Relaxed point defects in GaZn2O2N (P63mc)

Each is one defect in a periodic cell, named by the atoms that it adds and removes. Nearby atoms may have rearranged, and its site needn't be the most stable one. Unless it was free, the lattice is the bulk crystal's, which may come from another functional.

N in place of one O atom (Ga38N39O75Zn76, charge -1), relaxed in r2SCAN+rVV10:
228
Lattice="11.19 8.3064 0 -1.5986 13.844 0 3.1971 0 15.6509" pbc="T T T"
Ga 1.58 4.609 0.014
Ga 4.785 4.608 0.015
Ga -0.002 7.391 0.012
Ga 3.191 7.384 0.015
Ga 6.39 7.38 0.012
Ga 9.587 7.402 0.009
Ga 4.8 10.149 0.013
Ga 8.007 10.141 0.01
Ga 1.6 10.16 0.013
Ga 0.003 12.941 0.013
Ga 3.203 12.92 0.011
Ga 6.405 12.916 0.012
Ga 9.607 12.916 0.012
Ga 1.587 15.677 0.014
Ga 4.797 15.687 0.013
Ga 7.997 15.694 0.015
Ga 6.39 18.464 0.013
Ga 9.59 18.472 0.013
Ga -0.001 1.848 0.07
O 1.598 4.649 1.945
O -0.005 7.404 1.949
O 6.38 7.374 1.95
O 9.559 7.365 1.941
O 7.966 10.134 1.942
O 0.028 12.904 1.944
O 3.216 12.91 1.949
O 6.409 12.916 1.949
O 9.593 12.955 1.943
O 1.63 15.67 1.946
O 4.809 15.682 1.95
O 9.589 18.472 1.95
O 4.787 4.607 1.952
O 3.194 7.39 1.952
O 4.793 10.147 1.95
O 1.601 10.15 1.95
N 11.189 10.151 1.954
O 7.993 15.704 1.952
O 6.383 18.452 1.95
Zn 1.538 0.954 2.647
Zn 3.163 3.671 2.631
Zn 9.65 9.259 2.649
Zn 11.191 11.929 2.648
Zn 8.03 11.977 2.631
Zn 9.588 20.343 2.632
Zn 1.586 6.468 2.659
Zn 4.783 6.451 2.657
Zn 7.985 6.458 2.66
Zn -0.006 9.245 2.659
Zn 3.196 9.232 2.661
Zn 6.397 9.221 2.661
Zn 1.607 12.001 2.658
Zn 4.816 11.99 2.656
Zn 3.206 14.757 2.659
Zn 6.406 14.758 2.656
Zn 9.595 14.772 2.66
Zn 4.786 17.526 2.655
Zn 7.993 17.55 2.658
O 1.626 0.907 4.607
O 3.2 3.696 4.572
O 1.602 6.479 4.592
O 4.796 6.462 4.589
O 7.983 6.453 4.593
O 0 9.231 4.591
O 3.199 9.229 4.591
O 6.382 9.229 4.594
O 9.569 9.214 4.61
O 1.609 11.985 4.591
O 4.798 11.999 4.588
O 7.989 11.999 4.572
O 11.189 12.03 4.608
O 3.213 14.763 4.592
O 6.4 14.767 4.588
O 9.587 14.781 4.593
O 4.797 17.531 4.587
O 7.99 17.54 4.59
O 9.591 20.301 4.572
Zn 3.202 1.85 5.303
Zn 1.6 4.623 5.304
Zn 4.793 4.612 5.307
Zn 3.203 7.386 5.325
Zn 6.392 7.385 5.323
Zn 9.592 7.378 5.311
Zn 1.601 10.146 5.325
Zn 4.792 10.157 5.324
Zn 7.992 10.154 5.31
Zn 11.195 10.154 5.269
Zn 0.002 12.915 5.304
Zn 3.196 12.918 5.319
Zn 6.401 12.918 5.312
Zn 9.584 12.924 5.307
Zn 4.805 15.689 5.322
Zn 7.99 15.697 5.323
Zn 11.188 15.691 5.325
Zn 6.39 18.458 5.323
Zn 9.59 18.466 5.314
N 3.2 1.85 7.305
N 1.602 4.62 7.306
N 4.799 4.618 7.306
N 3.199 7.386 7.32
N 6.395 7.386 7.319
N 9.592 7.38 7.312
N 1.598 10.15 7.319
N 4.794 10.154 7.32
N 7.988 10.156 7.312
N 11.187 10.155 7.289
N 3.197 12.921 7.315
N 6.394 12.923 7.311
N 9.585 12.925 7.309
N 4.798 15.693 7.316
N 7.992 15.692 7.319
N 11.189 15.69 7.32
N 6.396 18.461 7.318
N 9.591 18.457 7.312
N 11.189 21.221 7.306
Ga 1.594 0.923 7.803
Ga 3.199 3.696 7.823
Ga 6.395 3.696 7.833
Ga 1.599 6.461 7.835
Ga 4.797 6.461 7.836
Ga 7.995 6.463 7.838
Ga 3.197 9.23 7.842
Ga 6.395 9.232 7.838
Ga 9.593 9.231 7.813
Ga 1.597 11.998 7.832
Ga 4.798 12.001 7.836
Ga 7.993 11.999 7.834
Ga 11.189 11.999 7.81
Ga 3.197 14.769 7.826
Ga 6.395 14.766 7.836
Ga 9.59 14.766 7.838
Ga 7.994 17.537 7.839
Ga 11.189 17.536 7.837
Ga 9.592 20.303 7.833
O 12.784 9.225 9.744
O 3.2 3.698 9.758
O 6.397 3.697 9.768
O 1.6 6.465 9.772
O 4.794 6.464 9.773
O 7.994 6.462 9.776
O 3.196 9.233 9.78
O 6.396 9.23 9.777
O 9.59 9.227 9.757
O 1.6 11.997 9.768
O 4.801 11.998 9.773
O 7.994 11.998 9.773
O 11.187 12.002 9.752
O 3.206 14.766 9.76
O 6.399 14.764 9.773
O 9.593 14.768 9.777
O 7.993 17.537 9.778
O 11.192 17.536 9.775
O 9.588 20.299 9.771
Zn 3.195 1.844 10.441
Zn 4.795 4.616 10.477
Zn 7.991 4.618 10.489
Zn 3.195 7.385 10.49
Zn 6.394 7.383 10.488
Zn 9.594 7.389 10.482
Zn 1.595 10.158 10.49
Zn 4.798 10.154 10.488
Zn 8.001 10.152 10.482
Zn 11.189 10.155 10.457
Zn 3.198 12.923 10.474
Zn 6.398 12.92 10.489
Zn 9.594 12.919 10.483
Zn 12.787 12.919 10.466
Zn 4.799 15.694 10.474
Zn 7.992 15.69 10.49
Zn 11.194 15.69 10.488
Zn 9.595 18.457 10.49
Zn 11.187 21.228 10.467
O 3.195 1.848 12.363
O 4.802 4.618 12.401
O 7.99 4.614 12.416
O 3.197 7.387 12.416
O 6.393 7.385 12.415
O 9.586 7.384 12.41
O 1.597 10.154 12.417
O 4.797 10.156 12.415
O 7.992 10.152 12.41
O 11.183 10.155 12.384
O 3.195 12.917 12.397
O 6.396 12.922 12.415
O 9.594 12.919 12.412
O 12.781 12.928 12.391
O 4.802 15.693 12.398
O 7.997 15.69 12.417
O 11.189 15.694 12.415
O 9.589 18.458 12.417
O 11.189 21.218 12.392
Zn 3.192 3.686 13.124
Zn 11.189 6.465 13.149
Zn 9.596 9.233 13.148
Zn 12.793 9.232 13.117
Zn 11.2 11.991 13.148
Zn 3.186 14.775 13.125
Zn 6.389 3.687 13.156
Zn 4.796 6.456 13.155
Zn 7.99 6.46 13.155
Zn 3.199 9.235 13.155
Zn 6.394 9.231 13.154
Zn 1.599 12.006 13.153
Zn 4.788 12.006 13.152
Zn 7.996 11.996 13.152
Zn 6.392 14.77 13.154
Zn 9.596 14.763 13.155
Zn 12.787 14.764 13.152
Zn 7.99 17.537 13.156
Zn 11.189 17.538 13.156
N 3.196 3.697 15.093
N 6.386 3.686 15.144
N 4.792 6.464 15.141
N 7.985 6.456 15.145
N 11.186 6.461 15.137
N 3.197 9.239 15.144
N 6.395 9.231 15.144
N 9.591 9.225 15.136
N 12.785 9.228 15.089
N 4.8 12.001 15.139
N 8.001 11.995 15.142
N 11.198 11.994 15.138
N 3.201 14.767 15.094
N 6.399 14.764 15.141
N 9.597 14.765 15.145
N 12.79 14.772 15.139
N 7.989 17.534 15.146
N 11.189 17.542 15.146
N 12.789 20.315 15.141
